Relaxed structures from a DFT study of an adlayer of CH3C on Al/Sc-terminated Al3Sc(111)

They can include metastable forms and reference structures, such as a clean host or a free molecule. Learned potentials proposed many of the starting structures, and made any amorphous part.

A slab (Al48C20H30Sc16), relaxed in rev-vdW-DF2 with the first 32 atoms held:
114
Lattice="11.5808 0 0 -5.7904 10.0292 0 0 0 25" pbc="T T F"
Sc 0 0 6
Al 2.895 0 6
Sc 5.79 0 6
Al 8.686 0 6
Al -1.448 2.507 6
Al 1.448 2.507 6
Al 4.343 2.507 6
Al 7.238 2.507 6
Sc -2.895 5.015 6
Al 0 5.015 6
Sc 2.895 5.015 6
Al 5.79 5.015 6
Al -4.343 7.522 6
Al -1.448 7.522 6
Al 1.448 7.522 6
Al 4.343 7.522 6
Al 1.448 0.836 8.364
Al 4.343 0.836 8.364
Al 7.238 0.836 8.364
Al 10.133 0.836 8.364
Sc 0 3.343 8.364
Al 2.895 3.343 8.364
Sc 5.79 3.343 8.364
Al 8.686 3.343 8.364
Al -1.448 5.85 8.364
Al 1.448 5.85 8.364
Al 4.343 5.85 8.364
Al 7.238 5.85 8.364
Sc -2.895 8.358 8.364
Al 0 8.358 8.364
Sc 2.895 8.358 8.364
Al 5.79 8.358 8.364
Al 7.223 4.157 10.639
Al -4.367 9.18 10.639
Al 1.404 9.282 10.579
Sc 2.93 1.676 10.7
Sc 8.721 1.693 10.75
Al 1.427 4.2 10.69
Al 2.905 6.706 10.733
Al -1.59 9.145 10.671
Al 0.043 1.613 10.812
Al 5.818 1.708 10.801
Al -1.445 4.211 10.841
Al -2.897 6.679 10.809
Sc 5.784 6.669 10.807
Al 4.314 4.221 10.864
Al 4.284 9.158 10.876
Sc 0.039 6.806 10.975
Al 1.884 8.218 12.901
Sc -0.196 9.759 12.908
Al -0.918 2.599 13.145
Al 2.93 0.114 13.199
Al 1.709 2.487 13.182
Al 7.293 6.932 13.173
Sc -5.561 9.647 13.213
Al 4.468 2.524 13.265
Sc 8.208 4.227 13.317
Al -0.719 5.273 13.268
Sc 2.182 5.371 13.26
Al 7.213 1.832 13.409
Al 5.334 5.027 13.369
C 0.241 7.125 13.439
Al -1.86 7.678 13.466
Al 4.323 7.498 13.62
C 0.507 3.859 14.014
Al 9.185 0.256 14.099
C 6.111 3.339 14.141
C -3.724 8.6 14.066
C 9.064 2.269 14.216
C -2.446 5.934 14.172
C 1.483 9.92 14.193
C 3.117 1.685 14.43
C 3.904 5.778 14.508
C 4.779 9.1 14.796
C 0.637 6.879 14.938
H 1.177 5.927 15.143
H -0.538 9.557 15.088
H 1.314 7.646 15.339
C 0.524 9.878 15.379
C 0.495 3.683 15.562
H 8.22 4.511 15.586
C -2.826 5.492 15.58
H -0.232 6.819 15.623
C -3.764 8.65 15.61
C 6.035 3.382 15.695
C 9.216 2.061 15.77
H 6.17 0.828 15.859
H 0.479 2.626 15.875
C 3.072 1.688 15.955
H 10.212 1.677 16.048
H 1.387 4.115 16.047
H -0.377 4.157 16.039
C 3.768 5.688 16.028
H -4.362 7.83 16.035
H -4.234 9.57 15.983
H 5.095 2.989 16.097
H 6.124 4.407 16.09
H -3.517 6.172 16.097
H -2.761 8.599 16.083
H 8.48 1.35 16.2
H 6.844 2.808 16.172
H 0.783 9.167 16.178
H 9.088 2.992 16.343
H -1.962 5.338 16.252
C 4.595 8.883 16.297
H 3.86 1.048 16.391
H 2.119 1.316 16.358
H 3.204 2.693 16.383
H 3.431 4.691 16.359
H 3.033 6.409 16.43
H 4.706 5.88 16.581
H 5.083 7.958 16.642
H 3.543 8.817 16.643
H 5.056 9.707 16.873

A slab (Al48C20H30Sc16), relaxed in rev-vdW-DF2 with the first 32 atoms held:
114
Lattice="11.5808 0 0 -5.7904 10.0292 0 0 0 25" pbc="T T F"
Sc 0 0 6
Al 2.895 0 6
Sc 5.79 0 6
Al 8.686 0 6
Al -1.448 2.507 6
Al 1.448 2.507 6
Al 4.343 2.507 6
Al 7.238 2.507 6
Sc -2.895 5.015 6
Al 0 5.015 6
Sc 2.895 5.015 6
Al 5.79 5.015 6
Al -4.343 7.522 6
Al -1.448 7.522 6
Al 1.448 7.522 6
Al 4.343 7.522 6
Al 1.448 0.836 8.364
Al 4.343 0.836 8.364
Al 7.238 0.836 8.364
Al 10.133 0.836 8.364
Sc 0 3.343 8.364
Al 2.895 3.343 8.364
Sc 5.79 3.343 8.364
Al 8.686 3.343 8.364
Al -1.448 5.85 8.364
Al 1.448 5.85 8.364
Al 4.343 5.85 8.364
Al 7.238 5.85 8.364
Sc -2.895 8.358 8.364
Al 0 8.358 8.364
Sc 2.895 8.358 8.364
Al 5.79 8.358 8.364
Al 5.785 1.702 10.594
Al -2.895 6.759 10.56
Sc 2.917 1.69 10.732
Al -1.508 4.141 10.71
Al 4.349 4.217 10.747
Al 7.253 4.204 10.734
Sc 8.659 1.605 10.758
Al 1.39 4.115 10.751
Al 2.89 6.631 10.788
Sc 5.829 6.681 10.778
Al 4.257 9.124 10.757
Al -4.391 9.189 10.822
Al 1.38 9.181 10.759
Al -0.041 1.647 10.851
Al -1.444 9.202 10.867
Sc -0.037 6.598 11.028
Al 7.924 3.038 13.033
Al -0.472 4.512 13.112
Sc -2.652 5.925 13.137
Al 1.657 7.814 13.104
Al -2.963 9.814 13.109
Al 1.54 2.153 13.192
Al 4.235 3.262 13.24
Sc 5.588 1.006 13.28
Al 4.159 7.065 13.347
Sc 5.308 9.779 13.326
Sc 2.105 5.074 13.361
Al 7.017 7.668 13.396
Al -0.848 8.225 13.437
Al 8.319 0.336 13.534
Al 6.052 5.073 13.494
C 0.094 6.423 13.506
C 3.397 1.539 13.9
C 6.163 3.069 13.939
C -2.291 4.073 14.135
C 4.116 5.153 14.162
C -2.705 8.088 14.178
C 0.835 9.309 14.245
Al -1.255 2.405 14.261
C 0.604 3.368 14.357
C 5.46 8.098 14.545
C 9.73 0.692 14.837
C 0.077 6.42 15.088
H -3.159 5.815 15.23
C 3.163 1.513 15.45
C 6.202 2.588 15.402
C 8.816 4.771 15.415
H 5.777 1.564 15.535
H -0.391 5.519 15.493
H 1.089 6.474 15.535
H 2.477 4.774 15.606
C 3.549 5.095 15.59
H -0.471 7.254 15.557
H 2.212 1.025 15.727
C -2.795 8.326 15.712
H 7.229 2.485 15.793
C 1.036 9.249 15.789
H 3.142 2.515 15.9
C 0.418 3.266 15.899
H 7.955 4.279 15.887
H 3.945 0.946 15.98
H 5.907 6.501 16.034
C 5.555 7.554 15.959
H -3.657 8.95 15.994
H 5.629 3.209 16.111
H 3.568 6.058 16.119
H 1.713 8.44 16.115
H -1.911 8.846 16.115
H 7.262 0.149 16.186
H -0.647 3.256 16.242
H 4.038 4.358 16.249
H -2.002 4.912 16.2
C 9.885 0.355 16.32
H 0.856 2.353 16.324
H -2.888 7.392 16.294
H 0.092 9.098 16.34
H 0.848 4.114 16.46
H 4.584 7.593 16.481
H 10.943 0.284 16.633
H 6.244 8.148 16.58
H 3.636 9.422 16.586
H 9.419 1.114 16.982

A slab (Al48C22H33Sc16), relaxed in rev-vdW-DF2 with the first 32 atoms held:
119
Lattice="11.5808 0 0 -5.7904 10.0292 0 0 0 25" pbc="T T F"
Sc 0 0 6
Al 2.895 0 6
Sc 5.79 0 6
Al 8.686 0 6
Al -1.448 2.507 6
Al 1.448 2.507 6
Al 4.343 2.507 6
Al 7.238 2.507 6
Sc -2.895 5.015 6
Al 0 5.015 6
Sc 2.895 5.015 6
Al 5.79 5.015 6
Al -4.343 7.522 6
Al -1.448 7.522 6
Al 1.448 7.522 6
Al 4.343 7.522 6
Al 1.448 0.836 8.364
Al 4.343 0.836 8.364
Al 7.238 0.836 8.364
Al 10.133 0.836 8.364
Sc 0 3.343 8.364
Al 2.895 3.343 8.364
Sc 5.79 3.343 8.364
Al 8.686 3.343 8.364
Al -1.448 5.85 8.364
Al 1.448 5.85 8.364
Al 4.343 5.85 8.364
Al 7.238 5.85 8.364
Sc -2.895 8.358 8.364
Al 0 8.358 8.364
Sc 2.895 8.358 8.364
Al 5.79 8.358 8.364
Al -1.478 9.176 10.459
Al -1.499 4.179 10.636
Al 0.067 1.71 10.736
Al 7.197 4.169 10.676
Al -2.838 6.717 10.692
Al -4.336 9.223 10.725
Al 4.306 9.175 10.691
Sc 2.972 1.697 10.796
Al 5.795 1.66 10.785
Al 1.482 4.227 10.787
Al 4.407 4.216 10.794
Al 2.908 6.681 10.758
Al 1.461 9.192 10.78
Sc 0.034 6.715 10.902
Sc 8.724 1.697 11.033
Sc 5.883 6.746 11.08
Al -0.987 4.967 12.988
Sc -0.7 9.458 12.951
Al 1.524 2.474 13.137
Al -0.873 1.971 13.214
Al 3.751 6.859 13.239
Al -3.493 7.092 13.197
Al 2.603 9.9 13.189
Al -3.481 10.007 13.158
Al 6.627 1.728 13.322
Al 4.019 3.068 13.298
Al 5.483 4.994 13.289
Sc 5.414 9.026 13.29
Sc 8.087 3.961 13.376
C 8.748 1.824 13.474
C 6.037 6.884 13.46
C 0.089 3.603 14.001
C 0.706 0.77 14.106
C 3.603 5.039 14.125
Sc 1.434 5.353 14.085
C 6.012 3.338 14.233
C -2.428 5.673 14.227
C -2.43 8.651 14.186
C 3.42 8.496 14.315
C 6.53 0.038 14.388
Al -1.041 7.103 14.407
Al 1.416 8.205 14.56
C 8.939 1.981 15.023
C 6.061 7.162 14.983
H 5.997 8.246 15.255
H 9.925 1.654 15.403
H 8.859 3.027 15.385
C 0.241 3.701 15.537
H 5.242 6.694 15.543
H 6.992 6.846 15.472
H 8.204 1.405 15.595
C 0.505 6.874 15.578
C 0.81 0.763 15.654
C 3.351 4.992 15.653
C -2.786 5.334 15.697
C -2.58 8.758 15.74
C 5.919 3.412 15.786
H 7.888 4.708 15.811
C 6.083 0.272 15.857
H 5.135 0.833 15.909
H 0.406 4.758 15.866
C 3.566 8.737 15.854
H 1.753 1.206 16.031
H 1.068 3.113 15.952
H 2.367 5.444 15.963
H -0.66 3.428 16.105
H 3.332 3.973 16.072
H -3.557 8.45 16.135
H 4.416 9.388 16.122
H -5.016 9.783 16.093
H -2.404 9.783 16.1
H 0.002 1.313 16.158
H 5.06 2.862 16.199
H 5.826 4.443 16.16
H -1.977 4.82 16.237
H 6.801 2.986 16.288
H 4.043 5.573 16.284
H -3.02 6.226 16.305
H -1.836 8.149 16.297
H 2.692 9.252 16.305
H 3.691 7.804 16.426
H 0.102 9.35 16.384
H 6.791 0.828 16.5
C 0.514 6.799 17.111
H -0.104 5.964 17.499
H 1.526 6.64 17.531
H 0.127 7.706 17.615

A slab (Al48C22H33Sc16), relaxed in rev-vdW-DF2 with the first 32 atoms held:
119
Lattice="11.5808 0 0 -5.7904 10.0292 0 0 0 25" pbc="T T F"
Sc 0 0 6
Al 2.895 0 6
Sc 5.79 0 6
Al 8.686 0 6
Al -1.448 2.507 6
Al 1.448 2.507 6
Al 4.343 2.507 6
Al 7.238 2.507 6
Sc -2.895 5.015 6
Al 0 5.015 6
Sc 2.895 5.015 6
Al 5.79 5.015 6
Al -4.343 7.522 6
Al -1.448 7.522 6
Al 1.448 7.522 6
Al 4.343 7.522 6
Al 1.448 0.836 8.364
Al 4.343 0.836 8.364
Al 7.238 0.836 8.364
Al 10.133 0.836 8.364
Sc 0 3.343 8.364
Al 2.895 3.343 8.364
Sc 5.79 3.343 8.364
Al 8.686 3.343 8.364
Al -1.448 5.85 8.364
Al 1.448 5.85 8.364
Al 4.343 5.85 8.364
Al 7.238 5.85 8.364
Sc -2.895 8.358 8.364
Al 0 8.358 8.364
Sc 2.895 8.358 8.364
Al 5.79 8.358 8.364
Al -1.477 9.174 10.459
Al -1.5 4.177 10.636
Al 0.067 1.709 10.736
Al 7.197 4.166 10.679
Al -2.837 6.715 10.69
Al -4.336 9.221 10.723
Al 4.306 9.174 10.691
Sc 2.972 1.695 10.796
Al 5.796 1.659 10.787
Al 1.482 4.224 10.787
Al 4.407 4.214 10.794
Al 2.909 6.679 10.757
Al 1.461 9.19 10.782
Sc 0.034 6.713 10.903
Sc 8.724 1.694 11.034
Sc 5.883 6.743 11.08
Al -0.985 4.961 12.987
Sc -0.7 9.454 12.951
Al 1.524 2.468 13.137
Al -0.873 1.966 13.216
Al 3.751 6.853 13.238
Al -3.49 7.087 13.195
Al 2.605 9.896 13.191
Al -3.481 10.002 13.157
Al 6.628 1.723 13.325
Al 4.02 3.064 13.298
Al 5.485 4.989 13.288
Sc 5.414 9.021 13.289
Sc 8.088 3.955 13.382
C 8.748 1.818 13.479
C 6.038 6.879 13.457
C 0.089 3.597 14.002
C 0.707 0.764 14.105
C 3.605 5.034 14.125
Sc 1.435 5.346 14.086
C 6.013 3.333 14.236
C -2.426 5.669 14.225
C -2.43 8.646 14.184
C 3.421 8.49 14.316
C 6.532 0.032 14.389
Al -1.04 7.098 14.405
Al 1.416 8.198 14.557
C 8.942 1.969 15.029
C 6.064 7.158 14.979
H 5.994 8.242 15.251
H 9.928 1.638 15.405
H 8.864 3.013 15.395
C 0.241 3.694 15.538
H 5.249 6.686 15.542
H 6.999 6.849 15.466
H 8.207 1.391 15.598
C 0.506 6.867 15.577
C 0.81 0.754 15.653
C 3.352 4.986 15.653
C -2.787 5.324 15.693
C -2.579 8.752 15.739
C 5.919 3.405 15.788
H 7.89 4.692 15.802
C 6.084 0.265 15.859
H 5.139 0.83 15.911
H 0.409 4.751 15.868
C 3.564 8.722 15.856
H 1.756 1.192 16.031
H 1.067 3.104 15.954
H 2.369 5.442 15.963
H -0.66 3.423 16.107
H 3.33 3.967 16.071
H -3.555 8.447 16.135
H 4.413 9.371 16.13
H -5.02 9.774 16.091
H -2.396 9.775 16.1
H 0.005 1.307 16.159
H 5.058 2.857 16.199
H 5.829 4.436 16.164
H -1.977 4.816 16.235
H 6.8 2.975 16.291
H 4.046 5.564 16.285
H -3.031 6.213 16.302
H -1.836 8.139 16.295
H 2.688 9.234 16.308
H 3.685 7.785 16.423
H 0.097 9.343 16.382
H 6.794 0.814 16.504
C 0.51 6.793 17.11
H -0.113 5.961 17.496
H 1.521 6.627 17.532
H 0.129 7.702 17.614

A slab (Al48C22H33Sc16), relaxed in rev-vdW-DF2 with the first 32 atoms held:
119
Lattice="11.5808 0 0 -5.7904 10.0292 0 0 0 25" pbc="T T F"
Sc 0 0 6
Al 2.895 0 6
Sc 5.79 0 6
Al 8.686 0 6
Al -1.448 2.507 6
Al 1.448 2.507 6
Al 4.343 2.507 6
Al 7.238 2.507 6
Sc -2.895 5.015 6
Al 0 5.015 6
Sc 2.895 5.015 6
Al 5.79 5.015 6
Al -4.343 7.522 6
Al -1.448 7.522 6
Al 1.448 7.522 6
Al 4.343 7.522 6
Al 1.448 0.836 8.364
Al 4.343 0.836 8.364
Al 7.238 0.836 8.364
Al 10.133 0.836 8.364
Sc 0 3.343 8.364
Al 2.895 3.343 8.364
Sc 5.79 3.343 8.364
Al 8.686 3.343 8.364
Al -1.448 5.85 8.364
Al 1.448 5.85 8.364
Al 4.343 5.85 8.364
Al 7.238 5.85 8.364
Sc -2.895 8.358 8.364
Al 0 8.358 8.364
Sc 2.895 8.358 8.364
Al 5.79 8.358 8.364
Al 7.178 4.189 10.618
Al -1.428 9.194 10.612
Al 4.296 9.173 10.637
Al 0.07 1.582 10.733
Sc 2.946 1.71 10.708
Al -1.494 4.162 10.678
Al -2.84 6.702 10.723
Al 2.884 6.686 10.726
Al 5.77 1.674 10.787
Sc 8.674 1.658 10.831
Al 1.476 4.227 10.788
Al 4.395 4.218 10.824
Al 1.431 9.208 10.807
Sc 0.036 6.725 10.886
Al -4.233 9.234 10.885
Sc 5.858 6.775 11.047
Al -1.108 2.413 12.901
Al 1.462 2.565 13.014
Al -0.939 5.112 12.999
Al 8.393 0.014 13.188
Al 3.694 6.907 13.182
Al -3.553 7.203 13.222
Sc 5.299 9.143 13.216
Al 6.705 1.858 13.283
Sc 8.101 4.087 13.256
Al 5.492 5.121 13.312
Sc -1.216 9.991 13.323
Al 4.07 3.188 13.432
C 5.986 7.027 13.404
Al 1.97 0.033 13.654
C 8.745 1.954 13.651
C 0.069 3.61 13.985
C 2.979 1.706 14.066
Al 1.269 8.164 14.128
C 6.525 0.068 14.163
C 6.046 3.462 14.193
C 3.62 5.134 14.157
Sc 1.448 5.311 14.209
C -2.477 5.73 14.172
C 3.335 8.541 14.233
C -2.607 8.644 14.426
Al -1.174 7.201 14.468
C 5.994 7.358 14.908
H 5.981 8.474 15.128
C 9.098 1.651 15.158
H 10.109 1.223 15.299
C 0.483 6.914 15.441
H 6.925 7.078 15.419
C 0.037 3.529 15.516
H 8.298 4.125 15.495
C -2.9 5.168 15.538
H 5.173 6.927 15.486
C 6.029 0.242 15.615
H 4.933 0.441 15.642
H 8.4 0.942 15.617
C 2.715 1.722 15.614
C 3.445 5.134 15.699
H 9.072 2.549 15.791
C 5.998 3.471 15.751
C 3.406 8.635 15.782
H 1.924 1.005 15.922
H 0.295 2.532 15.903
H -0.926 3.808 15.947
H 2.377 2.693 15.99
H 0.752 4.229 16.029
H 7.86 5.713 16.029
C -2.791 8.54 15.979
H 2.421 5.46 16.054
H 4.29 9.195 16.145
H 6.472 1.086 16.162
H 3.603 1.452 16.205
H 5.148 2.908 16.164
H 6.892 3.021 16.211
H 3.588 4.154 16.167
H 5.927 4.487 16.172
H 2.542 9.15 16.233
H 0.367 9.376 16.241
H -2.08 5.131 16.276
H 4.081 5.827 16.271
H 3.44 7.652 16.268
H -3.812 8.792 16.32
H -2.589 7.533 16.404
H -2.118 9.22 16.525
C 0.562 6.98 16.976
H 0.073 6.099 17.436
H 1.597 6.984 17.367
H 0.068 7.858 17.436

A slab (Al48C22H33Sc16), relaxed in rev-vdW-DF2 with the first 32 atoms held:
119
Lattice="11.5808 0 0 -5.7904 10.0292 0 0 0 25" pbc="T T F"
Sc 0 0 6
Al 2.895 0 6
Sc 5.79 0 6
Al 8.686 0 6
Al -1.448 2.507 6
Al 1.448 2.507 6
Al 4.343 2.507 6
Al 7.238 2.507 6
Sc -2.895 5.015 6
Al 0 5.015 6
Sc 2.895 5.015 6
Al 5.79 5.015 6
Al -4.343 7.522 6
Al -1.448 7.522 6
Al 1.448 7.522 6
Al 4.343 7.522 6
Al 1.448 0.836 8.364
Al 4.343 0.836 8.364
Al 7.238 0.836 8.364
Al 10.133 0.836 8.364
Sc 0 3.343 8.364
Al 2.895 3.343 8.364
Sc 5.79 3.343 8.364
Al 8.686 3.343 8.364
Al -1.448 5.85 8.364
Al 1.448 5.85 8.364
Al 4.343 5.85 8.364
Al 7.238 5.85 8.364
Sc -2.895 8.358 8.364
Al 0 8.358 8.364
Sc 2.895 8.358 8.364
Al 5.79 8.358 8.364
Al 7.178 4.188 10.617
Al -1.429 9.193 10.612
Al 4.297 9.171 10.636
Al 0.071 1.582 10.731
Sc 2.946 1.708 10.707
Al -1.495 4.161 10.677
Al -2.841 6.7 10.722
Al 2.884 6.685 10.726
Al 5.769 1.674 10.789
Sc 8.674 1.656 10.837
Al 1.476 4.226 10.788
Al 4.395 4.218 10.824
Al 1.43 9.207 10.806
Sc 0.035 6.724 10.886
Al -4.235 9.233 10.883
Sc 5.858 6.773 11.048
Al -1.105 2.413 12.897
Al 1.464 2.563 13.012
Al -0.939 5.108 12.999
Al 8.389 0.006 13.186
Al 3.693 6.904 13.183
Al -3.551 7.198 13.221
Sc 5.299 9.141 13.216
Al 6.705 1.854 13.286
Sc 8.099 4.084 13.255
Al 5.493 5.119 13.314
Sc -1.213 9.986 13.321
Al 4.071 3.185 13.43
C 5.987 7.025 13.405
Al 1.971 0.027 13.644
C 8.745 1.949 13.638
C 0.072 3.607 13.985
C 2.982 1.7 14.058
Al 1.271 8.163 14.145
C 6.525 0.066 14.171
C 6.046 3.459 14.194
C 3.62 5.13 14.156
Sc 1.447 5.311 14.206
C -2.477 5.725 14.173
C 3.336 8.538 14.235
C -2.605 8.64 14.421
Al -1.171 7.195 14.466
C 5.996 7.357 14.909
C 9.107 1.648 15.144
H 5.986 8.474 15.127
H 10.117 1.215 15.28
C 0.482 6.907 15.446
H 6.926 7.075 15.42
C 0.042 3.527 15.516
H 8.295 4.119 15.493
C -2.903 5.163 15.537
H 5.173 6.929 15.487
C 6.042 0.24 15.629
H 8.409 0.944 15.608
C 2.715 1.711 15.606
H 4.95 0.451 15.666
C 3.442 5.132 15.698
H 9.09 2.548 15.774
C 5.994 3.466 15.751
C 3.412 8.636 15.784
H 1.916 1 15.909
H 0.293 2.529 15.903
H -0.919 3.814 15.949
H 2.384 2.684 15.985
H 0.763 4.222 16.028
H 2.419 5.463 16.05
H 7.855 5.707 16.025
C -2.787 8.537 15.974
H 4.296 9.198 16.143
H 6.501 1.077 16.175
H 3.599 1.431 16.198
H 5.145 2.899 16.161
H 6.888 3.018 16.213
H 3.582 4.153 16.168
H 5.919 4.481 16.173
H 2.549 9.153 16.237
H -2.085 5.126 16.277
H 4.081 5.824 16.269
H 3.448 7.654 16.272
H -3.807 8.793 16.317
H 0.378 9.371 16.251
H -2.59 7.529 16.398
H -2.109 9.213 16.519
C 0.557 6.97 16.981
H 0.085 6.077 17.439
H 1.59 6.996 17.375
H 0.042 7.835 17.442

A slab (Al48C22H33Sc16), relaxed in rev-vdW-DF2 with the first 32 atoms held:
119
Lattice="11.5808 0 0 -5.7904 10.0292 0 0 0 25" pbc="T T F"
Sc 0 0 6
Al 2.895 0 6
Sc 5.79 0 6
Al 8.686 0 6
Al -1.448 2.507 6
Al 1.448 2.507 6
Al 4.343 2.507 6
Al 7.238 2.507 6
Sc -2.895 5.015 6
Al 0 5.015 6
Sc 2.895 5.015 6
Al 5.79 5.015 6
Al -4.343 7.522 6
Al -1.448 7.522 6
Al 1.448 7.522 6
Al 4.343 7.522 6
Al 1.448 0.836 8.364
Al 4.343 0.836 8.364
Al 7.238 0.836 8.364
Al 10.133 0.836 8.364
Sc 0 3.343 8.364
Al 2.895 3.343 8.364
Sc 5.79 3.343 8.364
Al 8.686 3.343 8.364
Al -1.448 5.85 8.364
Al 1.448 5.85 8.364
Al 4.343 5.85 8.364
Al 7.238 5.85 8.364
Sc -2.895 8.358 8.364
Al 0 8.358 8.364
Sc 2.895 8.358 8.364
Al 5.79 8.358 8.364
Al 7.2 4.178 10.46
Al 2.859 6.653 10.644
Al 5.809 1.68 10.735
Al 1.414 4.168 10.672
Al 4.381 4.233 10.689
Al -1.488 9.192 10.692
Al 1.502 9.251 10.725
Al 0.052 1.725 10.806
Sc 8.737 1.743 10.793
Al -1.46 4.208 10.774
Al -2.904 6.724 10.796
Al -4.351 9.228 10.755
Al 4.391 9.219 10.781
Sc 5.825 6.715 10.898
Sc 0.029 6.736 11.035
Sc 2.978 1.745 11.061
Sc 7.829 4.715 12.956
Al 3.806 6.707 12.988
Al 8.693 0.103 13.139
Al 6.926 2.034 13.162
Al 4.388 3.472 13.2
Al -1.71 7.364 13.187
Al 1.268 8.309 13.207
Al -3.769 9.877 13.241
Sc 4.729 0.203 13.289
Al -1.131 1.975 13.3
Al 1.27 2.275 13.284
Al -0.991 4.901 13.319
Sc 1.677 5.043 13.366
C 3.18 1.804 13.467
C 0.156 6.686 13.469
C 3.162 8.323 13.995
C 6.809 0.247 14.103
C 0.363 0.624 14.123
Sc 5.352 8.612 14.08
C 0.096 3.56 14.225
C 6.27 3.617 14.191
C 3.691 5.108 14.228
C -2.519 8.767 14.316
Al 5.622 5.592 14.413
C -2.5 5.654 14.391
Al -3.769 7.172 14.563
C 3.437 1.687 14.99
C 0.388 6.767 15.018
H 4.338 1.081 15.261
H 1.245 6.162 15.38
H 0.611 7.781 15.398
H 3.639 2.65 15.476
C 3.32 8.405 15.531
H 2.62 1.22 15.554
H -0.484 6.431 15.588
C 6.201 7.05 15.578
C 6.848 0.332 15.652
C 0.198 0.425 15.651
C 6.292 3.43 15.746
C 3.22 4.967 15.7
C 0.115 3.442 15.777
H 2.229 4.485 15.816
H 9.071 4.046 15.911
C -2.519 5.147 15.86
H 4.318 8.02 15.861
C -2.248 8.768 15.856
H 3.224 9.415 15.947
H 7.7 0.928 16.035
H 5.89 9.375 15.959
H 5.954 0.804 16.088
H 10.886 0.916 16.072
H 5.537 2.741 16.142
H 0.961 2.845 16.149
H 7.268 3.068 16.102
H 2.633 7.76 16.098
H -1.257 9.17 16.13
H -0.79 2.972 16.19
H 3.17 5.926 16.236
H 1.128 9.385 16.153
H 1.047 0.735 16.281
H 3.882 4.328 16.311
H 0.187 4.418 16.281
H 6.142 4.379 16.306
H -2.248 7.752 16.307
H 8.145 5.46 16.388
H -2.993 9.345 16.427
H -1.681 5.481 16.501
C 6.139 7.096 17.111
H 5.106 6.979 17.497
H 6.506 8.053 17.529
H 6.73 6.308 17.617

A slab (Al48C22H33Sc16), relaxed in rev-vdW-DF2 with the first 32 atoms held:
119
Lattice="11.5808 0 0 -5.7904 10.0292 0 0 0 25" pbc="T T F"
Sc 0 0 6
Al 2.895 0 6
Sc 5.79 0 6
Al 8.686 0 6
Al -1.448 2.507 6
Al 1.448 2.507 6
Al 4.343 2.507 6
Al 7.238 2.507 6
Sc -2.895 5.015 6
Al 0 5.015 6
Sc 2.895 5.015 6
Al 5.79 5.015 6
Al -4.343 7.522 6
Al -1.448 7.522 6
Al 1.448 7.522 6
Al 4.343 7.522 6
Al 1.448 0.836 8.364
Al 4.343 0.836 8.364
Al 7.238 0.836 8.364
Al 10.133 0.836 8.364
Sc 0 3.343 8.364
Al 2.895 3.343 8.364
Sc 5.79 3.343 8.364
Al 8.686 3.343 8.364
Al -1.448 5.85 8.364
Al 1.448 5.85 8.364
Al 4.343 5.85 8.364
Al 7.238 5.85 8.364
Sc -2.895 8.358 8.364
Al 0 8.358 8.364
Sc 2.895 8.358 8.364
Al 5.79 8.358 8.364
Al 4.394 4.211 10.639
Al -2.937 6.664 10.646
Al -1.456 9.288 10.592
Al 0.033 1.622 10.711
Al -1.441 4.135 10.675
Al 1.394 4.154 10.661
Al -4.372 9.236 10.748
Al 4.299 9.159 10.658
Al 5.827 1.71 10.777
Sc -0.019 6.673 10.796
Sc 5.785 6.697 10.771
Sc 2.964 1.783 10.917
Al 2.924 6.68 10.876
Al 1.418 9.219 10.865
Sc 8.728 1.639 11.039
Al 7.176 4.131 11.055
Al -1.735 7.807 12.707
Al -0.91 2.376 13.026
Sc 2.878 4.568 13.034
Al 1.915 0.324 13.123
Al 0.169 4.763 13.062
Sc -2.489 5.202 13.089
Al 1.396 7.375 13.106
Al -4.306 7.819 13.129
Sc 4.712 0.343 13.256
Al 5.054 3.019 13.268
Al 7.639 0.093 13.437
C 3.236 2.031 13.44
Sc 4.764 9.598 13.445
C -0.513 6.547 13.525
C 9.069 1.447 13.626
Al 4.073 6.921 13.669
Al 7.648 2.852 13.789
Al 1.475 2.655 14.04
C -2.744 8.921 13.976
Al 6.378 5.537 14.061
C 0.399 1.093 14.209
C 6.233 1.505 14.331
C 2.663 8.384 14.285
C 4.587 4.818 14.369
C 5.816 7.578 14.395
C 1.496 4.491 14.606
C 7.977 4.603 14.777
C 3.369 1.79 15.003
C -0.235 6.957 15.004
C 9.158 1.76 15.182
H -0.233 8.05 15.154
H 3.73 0.783 15.274
H 10.014 2.402 15.437
H 0.739 6.6 15.364
H 4.022 2.514 15.488
C -2.689 8.63 15.491
H 2.427 1.811 15.617
H 8.3 2.299 15.631
C 0.154 0.635 15.657
H -0.99 6.543 15.691
H -2.862 7.57 15.738
H 9.215 0.846 15.79
C 2.525 8.312 15.836
H 5.179 9.859 15.757
C 6.142 1.268 15.868
C 4.357 4.701 15.903
C 5.922 7.462 15.947
C 0.85 4.382 16.001
H -0.251 4.49 16.024
H -1.724 8.886 15.959
H 1.049 0.198 16.116
H -3.433 9.203 16.057
H 5.387 0.516 16.172
H 3.433 4.17 16.168
H 2.619 7.283 16.229
H 1.553 8.678 16.208
H 7.081 0.889 16.3
H -0.186 1.427 16.342
C 8.201 4.636 16.296
H 6.302 6.486 16.308
H 5.901 2.184 16.435
H 5.198 4.211 16.431
H 4.251 5.688 16.376
H 4.95 7.591 16.447
H 6.596 8.201 16.389
H 3.291 8.907 16.363
H 1.066 3.422 16.519
H 9.112 4.086 16.597
H 1.25 5.152 16.686
H -3.223 5.668 16.658
H 7.379 4.224 16.913
